Relaxed structures: I-42d AgGaS2(101) on F-43m InP(110)

3 cells of AgGaS2(101) on 4 of InP(110), with [13-1] along [1-1-1]; the film is strained by −0.2% and −3.2% in the plane and +2.1% along its normal. The learned potential PET-MAD placed the film on the substrate, for up to three pairs of terminations. DFT then relaxed up to 6 Å on each side of the interface, with the rest of the substrate held and the rest of the film rigid, and the same atoms of each slab alone.

The interface (30 Ag, 30 Ga, 44 In, 44 P and 60 S atoms), relaxed in r2SCAN+rVV10:
208
Lattice="8.3241 5.886 0 -8.3241 5.886 0 0 0 60.48" pbc="T T F"
P -2.083 4.235 6.673
P 2.079 4.235 6.673
P -2.083 10.121 6.673
P 2.079 10.121 6.673
In -4.165 5.468 7.334
In -0.003 5.468 7.334
In 4.159 5.468 7.334
In -0.003 11.354 7.334
In -2.079 2.93 8.893
In 2.084 2.93 8.893
In -2.079 8.816 8.893
In 2.084 8.816 8.893
P 0.002 1.466 8.993
P -4.16 7.352 8.993
P 0.002 7.352 8.993
P 4.164 7.352 8.993
P -2.08 4.383 11.027
P 2.082 4.383 11.027
P -2.08 10.269 11.027
P 2.082 10.269 11.027
In -4.16 5.865 11.087
In 0.002 5.865 11.087
In 4.164 5.865 11.087
In 0.002 11.752 11.087
P 0 1.472 13.133
In -2.081 2.943 13.133
In 2.081 2.943 13.133
P -4.162 7.357 13.133
P 0 7.358 13.133
P 4.162 7.357 13.133
In -2.081 8.829 13.133
In 2.081 8.829 13.133
In 0 0 15.214
P -6.243 4.414 15.214
P -2.081 4.415 15.214
P 2.081 4.415 15.214
P 6.243 4.414 15.214
In -4.162 5.886 15.214
In 0 5.886 15.214
In 4.162 5.886 15.214
P 0 1.472 17.295
In -2.081 2.943 17.295
In 2.081 2.943 17.295
P -4.162 7.357 17.295
P 0 7.358 17.295
P 4.162 7.357 17.295
In -2.081 8.829 17.295
In 2.081 8.829 17.295
In 0 0 19.376
P -6.243 4.414 19.376
P -2.081 4.415 19.376
P 2.081 4.415 19.376
P 6.243 4.414 19.376
In -4.162 5.886 19.376
In 0 5.886 19.376
In 4.162 5.886 19.376
P 0 1.472 21.457
In -2.081 2.943 21.457
In 2.081 2.943 21.457
P -4.162 7.357 21.457
P 0 7.358 21.457
P 4.162 7.357 21.457
In -2.081 8.829 21.457
In 2.081 8.829 21.457
P -6.222 4.411 23.538
P -2.052 4.427 23.511
P 2.071 4.412 23.538
In -4.14 5.876 23.518
In 4.156 5.876 23.539
In -0.003 11.715 23.492
In 0.013 5.93 23.557
P -2.093 10.27 23.568
In -2.04 2.855 25.511
P 0.004 1.381 25.567
In 2.052 2.851 25.558
P -4.128 7.361 25.594
P 4.136 7.389 25.602
P 0.039 7.472 25.653
In -2.113 8.898 25.746
In 2.145 8.943 25.704
In 0.132 5.564 27.275
In -3.913 5.743 27.516
P -1.939 4.238 27.589
In 4.04 5.836 27.598
P 2.141 4.111 27.74
In 0.025 11.693 27.652
P -6.146 4.496 27.823
P 6.158 4.454 27.841
Ag 4.073 3.189 29.262
Ag -1.545 2.922 29.509
Ag 1.502 8.753 29.485
S 2.795 6.636 29.756
S -3.279 6.829 29.794
S -0.376 0.835 29.978
Ag 0.958 4.722 30.022
Ag -4.881 4.84 30.208
Ag 6.302 4.649 30.319
S -0.366 8.738 31.19
S 2.357 2.952 31.334
S -3.318 3.038 31.353
Ga -1.865 7.031 31.56
Ga 0.977 1.205 31.741
Ga 3.773 7.062 31.743
S -0.57 5.208 32.05
S -6.171 5.238 32.345
S 5.009 5.242 32.355
Ga 3.778 3.434 33.016
Ga -1.802 3.49 32.967
Ga 0.954 9.286 32.981
S -0.412 1.773 33.449
S 2.341 7.545 33.445
S -3.108 7.595 33.392
Ag 0.809 5.633 34.16
Ag -4.599 5.738 34.251
Ag 6.532 5.747 34.295
S -2.96 3.897 34.888
S 2.589 3.897 34.888
S -0.185 9.783 34.888
Ag 0.981 2.045 35.504
Ag -1.794 7.931 35.504
Ag 3.755 7.931 35.504
S -5.923 6.041 36.378
S -0.374 6.041 36.378
S 5.176 6.041 36.378
Ga -1.778 4.312 36.791
Ga 3.772 4.312 36.791
Ga 0.997 10.198 36.791
S -0.566 2.504 37.444
S -3.341 8.39 37.444
S 2.209 8.39 37.444
Ga -4.548 6.584 38.106
Ga 1.001 6.584 38.106
Ga 6.55 6.584 38.106
S -3.15 4.85 38.521
S 2.4 4.85 38.521
S -0.375 10.736 38.521
Ag 0.969 2.96 39.39
Ag -1.806 8.846 39.39
Ag 3.744 8.846 39.39
S -5.735 7.002 40.006
S -0.185 7.002 40.006
S 5.364 7.002 40.006
Ag -1.794 5.151 40.621
Ag 3.755 5.151 40.621
Ag 0.981 11.037 40.621
S -0.374 3.26 41.496
S -3.148 9.147 41.496
S 2.401 9.147 41.496
Ga -1.778 1.532 41.909
Ga -4.552 7.418 41.909
Ga 0.997 7.418 41.909
S -3.341 5.609 42.562
S 2.209 5.609 42.562
S 7.758 5.609 42.562
Ga -4.548 3.804 43.224
Ga 1.001 3.804 43.224
Ga -1.774 9.69 43.224
S 2.4 2.07 43.639
S -0.375 7.956 43.639
S 5.174 7.956 43.639
Ag -7.355 6.066 44.508
Ag -1.805 6.066 44.508
Ag 3.744 6.066 44.508
S -5.735 4.222 45.124
S -0.185 4.222 45.124
S 5.364 4.222 45.124
Ag -1.794 2.371 45.739
Ag -4.569 8.257 45.739
Ag 0.98 8.257 45.739
S -0.374 0.48 46.614
S -3.148 6.366 46.614
S 2.401 6.366 46.614
Ga -4.552 4.638 47.027
Ga 0.997 4.638 47.027
Ga 6.546 4.638 47.027
S -3.341 2.829 47.68
S 2.209 2.829 47.68
S -0.566 8.715 47.68
Ga 1.001 1.023 48.342
Ga -1.774 6.909 48.342
Ga 3.776 6.909 48.342
S -5.924 5.176 48.757
S -0.375 5.176 48.757
S 5.174 5.176 48.757
Ag -1.764 3.246 49.633
Ag 3.785 3.246 49.633
Ag 1.011 9.132 49.633
S -0.15 1.412 50.26
S -2.925 7.298 50.26
S 2.625 7.298 50.26
Ag -4.726 5.617 50.913
Ag 0.824 5.617 50.913
Ag 6.373 5.617 50.913
S -3.26 3.658 51.631
S 2.29 3.658 51.631
S -0.485 9.544 51.631
Ga 1.009 1.815 52.217
Ga -1.766 7.701 52.217
Ga 3.784 7.701 52.217
Ga -1.421 4.03 52.813
Ga 4.129 4.03 52.813
Ga 1.354 9.916 52.813
S -6.033 6.021 53.029
S -0.483 6.021 53.029
S 5.066 6.021 53.029
S -0.453 2.366 53.825
S -3.227 8.252 53.825
S 2.322 8.252 53.825

The strained slab of I-42d AgGaS2(101) alone (30 Ag, 30 Ga and 60 S atoms), relaxed in r2SCAN+rVV10:
120
Lattice="8.3241 5.886 0 -8.3241 5.886 0 0 0 38.4" pbc="T T F"
S 0.24 0.702 7.044
S -2.535 6.589 7.043
S 3.015 6.588 7.043
Ag -1.572 2.135 7.468
Ag -4.347 8.022 7.467
Ag 1.203 8.022 7.467
Ag -4.301 5.278 8.21
Ag 1.248 5.278 8.208
Ag 6.798 5.277 8.21
S -3.245 3.054 8.849
S 2.305 3.054 8.849
S -0.47 8.94 8.849
Ga 0.951 1.193 9.109
Ga -1.824 7.079 9.109
Ga 3.725 7.079 9.108
S -6.116 5.322 9.888
S -0.566 5.322 9.888
S 4.983 5.322 9.888
Ga -1.758 3.488 10.535
Ga 3.791 3.488 10.535
Ga 1.017 9.374 10.535
S -0.354 1.758 10.916
S -3.129 7.644 10.916
S 2.421 7.644 10.916
Ag -4.547 5.768 11.83
Ag 1.003 5.768 11.83
Ag 6.552 5.768 11.83
S -2.956 3.884 12.429
S 2.593 3.884 12.429
S -0.181 9.77 12.429
Ag 0.984 2.032 13.044
Ag -1.79 7.918 13.044
Ag 3.759 7.918 13.044
S -5.919 6.028 13.919
S -0.37 6.028 13.919
S 5.179 6.028 13.919
Ga -1.774 4.299 14.332
Ga 3.775 4.299 14.332
Ga 1.001 10.185 14.332
S -0.562 2.491 14.985
S -3.337 8.377 14.985
S 2.212 8.377 14.985
Ga -4.545 6.571 15.647
Ga 1.005 6.571 15.647
Ga 6.554 6.571 15.647
S -3.146 4.837 16.062
S 2.404 4.837 16.062
S -0.371 10.723 16.062
Ag 0.973 2.947 16.93
Ag -1.802 8.833 16.93
Ag 3.748 8.833 16.93
S -5.731 6.989 17.547
S -0.181 6.989 17.547
S 5.368 6.989 17.547
Ag -1.79 5.138 18.162
Ag 3.759 5.138 18.162
Ag 0.984 11.024 18.162
S -0.37 3.248 19.037
S -3.144 9.134 19.037
S 2.405 9.134 19.037
Ga -1.774 1.519 19.45
Ga -4.549 7.405 19.45
Ga 1.001 7.405 19.45
S -3.337 5.596 20.103
S 2.212 5.596 20.103
S 7.762 5.596 20.103
Ga -4.545 3.791 20.765
Ga 1.005 3.791 20.765
Ga -1.77 9.677 20.765
S 2.404 2.057 21.18
S -0.371 7.943 21.18
S 5.178 7.943 21.18
Ag -7.351 6.053 22.049
Ag -1.802 6.053 22.049
Ag 3.748 6.053 22.049
S -5.731 4.209 22.665
S -0.181 4.209 22.665
S 5.368 4.209 22.665
Ag -1.79 2.358 23.28
Ag -4.565 8.244 23.28
Ag 0.984 8.244 23.28
S -0.37 0.467 24.155
S -3.144 6.353 24.155
S 2.405 6.353 24.155
Ga -4.549 4.625 24.568
Ga 1.001 4.625 24.568
Ga -1.774 10.511 24.568
S -3.337 2.816 25.221
S 2.212 2.816 25.221
S -0.562 8.702 25.221
Ga 1.005 1.01 25.883
Ga -1.77 6.896 25.883
Ga 3.78 6.896 25.883
S -5.92 5.163 26.298
S -0.371 5.163 26.298
S 5.178 5.163 26.298
Ag -1.76 3.233 27.174
Ag 3.789 3.233 27.174
Ag 1.014 9.119 27.174
S -0.146 1.399 27.8
S -2.921 7.285 27.8
S 2.628 7.285 27.8
Ag -4.722 5.604 28.454
Ag 0.828 5.604 28.454
Ag 6.377 5.604 28.454
S -3.256 3.645 29.172
S 2.294 3.645 29.172
S -0.481 9.531 29.172
Ga 1.013 1.802 29.758
Ga -1.762 7.688 29.758
Ga 3.787 7.688 29.758
Ga -1.417 4.017 30.354
Ga 4.133 4.017 30.354
Ga 1.358 9.903 30.354
S -6.029 6.008 30.569
S -0.479 6.008 30.569
S 5.07 6.008 30.569
S -0.449 2.353 31.366
S -3.224 8.239 31.366
S 2.326 8.239 31.366

The interface (30 Ag, 30 Ga, 44 In, 44 P and 60 S atoms), relaxed in r2SCAN+rVV10:
208
Lattice="8.3241 5.886 0 -8.3241 5.886 0 0 0 60.48" pbc="T T F"
P -2.083 4.235 6.719
P 2.079 4.235 6.719
P -2.083 10.121 6.719
P 2.079 10.121 6.719
In -4.165 5.468 7.38
In -0.003 5.468 7.38
In 4.159 5.468 7.38
In -0.003 11.354 7.38
In -2.079 2.93 8.94
In 2.084 2.93 8.94
In -2.079 8.816 8.94
In 2.084 8.816 8.94
P 0.002 1.466 9.04
P -4.16 7.352 9.04
P 0.002 7.352 9.04
P 4.164 7.352 9.04
P -2.08 4.383 11.073
P 2.082 4.383 11.073
In -4.16 5.865 11.133
In 0.002 5.865 11.133
In 4.164 5.865 11.133
P -2.08 10.269 11.073
P 2.082 10.269 11.073
In 0.002 11.752 11.133
P 0 1.472 13.18
In -2.081 2.943 13.18
In 2.081 2.943 13.18
P -4.162 7.357 13.18
P 0 7.358 13.18
P 4.162 7.357 13.18
In -2.081 8.829 13.18
In 2.081 8.829 13.18
In 0 0 15.261
P -6.243 4.414 15.261
P -2.081 4.415 15.261
P 2.081 4.415 15.261
P 6.243 4.414 15.261
In -4.162 5.886 15.261
In 0 5.886 15.261
In 4.162 5.886 15.261
P 0 1.472 17.342
In -2.081 2.943 17.342
In 2.081 2.943 17.342
P -4.162 7.357 17.342
P 0 7.358 17.342
P 4.162 7.357 17.342
In -2.081 8.829 17.342
In 2.081 8.829 17.342
In 0 0 19.422
P -6.243 4.414 19.422
P -2.081 4.415 19.422
P 2.081 4.415 19.422
P 6.243 4.414 19.422
In -4.162 5.886 19.422
In 0 5.886 19.422
In 4.162 5.886 19.422
P 0 1.472 21.504
In -2.081 2.943 21.504
In 2.081 2.943 21.504
P -4.162 7.357 21.504
P 0 7.358 21.504
P 4.162 7.357 21.504
In -2.081 8.829 21.504
In 2.081 8.829 21.504
P 6.221 4.479 23.524
In -0.016 5.851 23.536
In 0.019 0.016 23.635
P -6.228 4.42 23.601
P -2.085 4.377 23.596
P 2.058 4.378 23.603
In -4.153 5.887 23.589
In 4.114 5.886 23.567
P -0.037 7.526 25.448
In -2.171 8.869 25.548
P 4.2 7.332 25.645
In -2.032 2.944 25.73
In 1.997 2.95 25.737
P -4.215 7.39 25.675
In 2.146 8.794 25.663
P 0.011 1.367 25.833
In -0.277 6.018 27.396
In -4.026 5.679 27.539
P 6.162 4.413 27.639
P 1.835 4.639 27.641
In 4.065 5.865 27.734
P -1.972 4.283 27.835
P 2.225 10.112 27.861
In 0.128 11.591 27.932
S 2.213 1.601 29.343
S 4.752 7.642 29.43
S -0.3 7.653 29.425
Ga 1.335 3.656 29.733
Ga -1.838 9.333 29.719
Ga 3.296 9.403 29.874
S -3.624 5.292 30.432
S -0.658 11.291 30.457
S 2.278 5.355 30.901
Ga -1.912 1.369 30.982
S -0.5 3.147 31.143
Ga -4.799 7.069 31.132
Ga 0.889 7.062 31.281
S -3.313 8.834 31.351
S 2.105 8.947 31.713
Ag -1.903 4.88 32.323
Ag 0.844 11.006 32.478
Ag 3.994 4.814 32.734
S 5.323 6.913 32.977
S -0.444 6.831 33.098
S -5.933 7.002 33.088
Ag 0.532 2.986 33.426
Ag -2.06 8.786 33.535
Ag 3.672 8.698 33.647
S -3.273 4.739 34.486
S 2.214 4.665 34.536
S -0.549 10.579 34.523
Ga -4.689 6.457 34.924
Ga 0.86 6.457 34.924
Ga 6.409 6.457 34.924
S -0.703 2.379 35.577
S -3.478 8.265 35.577
S 2.072 8.265 35.577
Ga -1.911 4.185 36.239
Ga 3.639 4.185 36.239
Ga 0.864 10.071 36.239
S -6.061 5.919 36.654
S -0.512 5.919 36.654
S 5.037 5.919 36.654
Ag 0.832 1.923 37.522
Ag -1.943 7.809 37.522
Ag 3.607 7.809 37.522
S -3.097 3.767 38.139
S 2.452 3.767 38.139
S -0.322 9.652 38.139
Ag -4.706 5.618 38.754
Ag 0.844 5.618 38.754
Ag 6.393 5.618 38.754
S -0.511 1.622 39.629
S -3.285 7.508 39.629
S 2.264 7.508 39.629
Ga -1.915 3.351 40.042
Ga 3.635 3.351 40.042
Ga 0.86 9.237 40.042
S -6.252 5.16 40.695
S -0.703 5.16 40.695
S 4.846 5.16 40.695
Ga 0.864 1.079 41.357
Ga -1.911 6.965 41.357
Ga 3.639 6.965 41.357
S -3.287 2.813 41.772
S 2.263 2.813 41.772
S -0.512 8.699 41.772
Ag -4.717 4.703 42.64
Ag 0.832 4.703 42.64
Ag 6.381 4.703 42.64
S -0.322 0.661 43.257
S -3.097 6.547 43.257
S 2.452 6.547 43.257
Ag -1.931 2.512 43.872
Ag -4.706 8.398 43.872
Ag 0.844 8.398 43.872
S -6.06 4.403 44.747
S -0.511 4.403 44.747
S 5.039 4.402 44.747
Ga -7.464 6.131 45.16
Ga -1.915 6.131 45.16
Ga 3.635 6.131 45.16
S 2.072 2.054 45.813
S -0.703 7.94 45.813
S 4.846 7.94 45.813
Ga -4.685 3.86 46.475
Ga 0.864 3.86 46.475
Ga -1.911 9.745 46.475
S -3.287 5.593 46.89
S 2.263 5.593 46.89
S 7.812 5.593 46.89
Ag -1.943 1.597 47.758
Ag -4.717 7.483 47.758
Ag 0.832 7.483 47.758
S -0.322 3.441 48.375
S -3.097 9.327 48.375
S 2.452 9.327 48.375
Ag -7.472 5.32 48.978
Ag -1.923 5.32 48.978
Ag 3.627 5.32 48.978
S -6.044 7.189 49.884
S -0.494 7.189 49.884
S 5.055 7.189 49.884
Ga 0.877 3.036 50.264
Ga -1.898 8.922 50.264
Ga 3.652 8.922 50.264
S -3.482 4.871 50.916
S 2.067 4.871 50.916
S -0.708 10.757 50.916
Ga -4.736 6.628 51.701
Ga 0.813 6.628 51.701
Ga 6.363 6.628 51.701
S -0.62 2.613 51.946
S -3.395 8.499 51.946
S 2.155 8.499 51.946
Ag -1.643 4.853 52.573
Ag 3.906 4.853 52.573
Ag 1.132 10.739 52.573
Ag 1.083 1.712 53.3
Ag -1.692 7.598 53.3
Ag 3.858 7.598 53.3
S -5.45 6.159 53.773
S 0.1 6.159 53.773
S 5.649 6.159 53.773

The strained slab of I-42d AgGaS2(101) alone (30 Ag, 30 Ga and 60 S atoms), relaxed in r2SCAN+rVV10:
120
Lattice="8.3241 5.886 0 -8.3241 5.886 0 0 0 38.4" pbc="T T F"
S 2.165 1.915 7.034
S -0.607 7.802 7.034
S 4.94 7.8 7.035
S -3.406 5.572 7.836
S 2.144 5.572 7.837
S 7.693 5.571 7.835
Ga -4.348 3.581 8.047
Ga 1.201 3.582 8.045
Ga -1.574 9.467 8.047
Ga -1.917 1.365 8.638
Ga -4.694 7.251 8.638
Ga 0.857 7.251 8.639
S -0.643 3.215 9.22
S -3.42 9.1 9.22
S 2.131 9.101 9.221
Ag -2.114 5.17 9.961
Ag 3.437 5.171 9.964
Ag 0.66 11.057 9.962
S -5.847 6.843 10.597
S -0.3 6.844 10.598
S 5.251 6.844 10.598
Ag 0.859 2.789 11.206
Ag -1.916 8.676 11.205
Ag 3.634 8.676 11.207
S -3.311 4.718 12.113
S 2.237 4.716 12.113
S -0.538 10.604 12.113
Ga -4.698 6.464 12.517
Ga 0.851 6.464 12.517
Ga 6.401 6.464 12.517
S -0.712 2.387 13.17
S -3.487 8.273 13.17
S 2.063 8.273 13.17
Ga -1.919 4.192 13.832
Ga 3.63 4.192 13.832
Ga 0.855 10.079 13.832
S -6.07 5.926 14.248
S -0.521 5.926 14.248
S 5.029 5.926 14.248
Ag 0.823 1.93 15.116
Ag -1.952 7.816 15.116
Ag 3.598 7.816 15.116
S -3.106 3.774 15.732
S 2.444 3.774 15.732
S -0.331 9.66 15.732
Ag -4.715 5.625 16.348
Ag 0.835 5.625 16.348
Ag 6.384 5.626 16.348
S -0.52 1.63 17.222
S -3.294 7.516 17.222
S 2.255 7.516 17.222
Ga -1.924 3.358 17.635
Ga 3.626 3.358 17.635
Ga 0.851 9.244 17.635
S -6.261 5.167 18.288
S -0.712 5.167 18.288
S 4.838 5.167 18.288
Ga 0.855 1.087 18.95
Ga -1.92 6.973 18.95
Ga 3.63 6.973 18.95
S -3.296 2.82 19.366
S 2.254 2.82 19.366
S -0.521 8.706 19.366
Ag -4.726 4.71 20.234
Ag 0.823 4.71 20.234
Ag 6.373 4.71 20.234
S -0.331 0.668 20.85
S -3.106 6.554 20.85
S 2.443 6.554 20.85
Ag -1.94 2.52 21.466
Ag -4.715 8.406 21.466
Ag 0.835 8.406 21.466
S -6.069 4.41 22.34
S -0.52 4.41 22.34
S 5.03 4.41 22.34
Ga -7.473 6.138 22.753
Ga -1.924 6.138 22.753
Ga 3.626 6.138 22.753
S 2.063 2.061 23.406
S -0.712 7.947 23.406
S 4.837 7.947 23.406
Ga -4.694 3.867 24.068
Ga 0.855 3.867 24.068
Ga -1.919 9.753 24.068
S -3.296 5.601 24.483
S 2.254 5.601 24.483
S 7.803 5.601 24.483
Ag -1.951 1.604 25.352
Ag -4.726 7.49 25.352
Ag 0.823 7.49 25.352
S -0.331 3.448 25.968
S -3.106 9.334 25.968
S 2.443 9.334 25.968
Ag -7.481 5.327 26.571
Ag -1.931 5.327 26.571
Ag 3.618 5.327 26.571
S -6.052 7.197 27.478
S -0.503 7.197 27.478
S 5.046 7.197 27.478
Ga 0.868 3.044 27.858
Ga -1.907 8.93 27.858
Ga 3.643 8.93 27.858
S -3.491 4.879 28.51
S 2.058 4.879 28.51
S -0.717 10.765 28.51
Ga -4.745 6.636 29.294
Ga 0.805 6.636 29.294
Ga 6.354 6.636 29.294
S -0.629 2.62 29.54
S -3.404 8.506 29.54
S 2.146 8.506 29.54
Ag -1.652 4.86 30.166
Ag 3.898 4.86 30.166
Ag 1.123 10.746 30.166
Ag 1.074 1.72 30.894
Ag -1.701 7.606 30.894
Ag 3.849 7.606 30.894
S -5.459 6.166 31.366
S 0.091 6.166 31.366
S 5.64 6.166 31.366
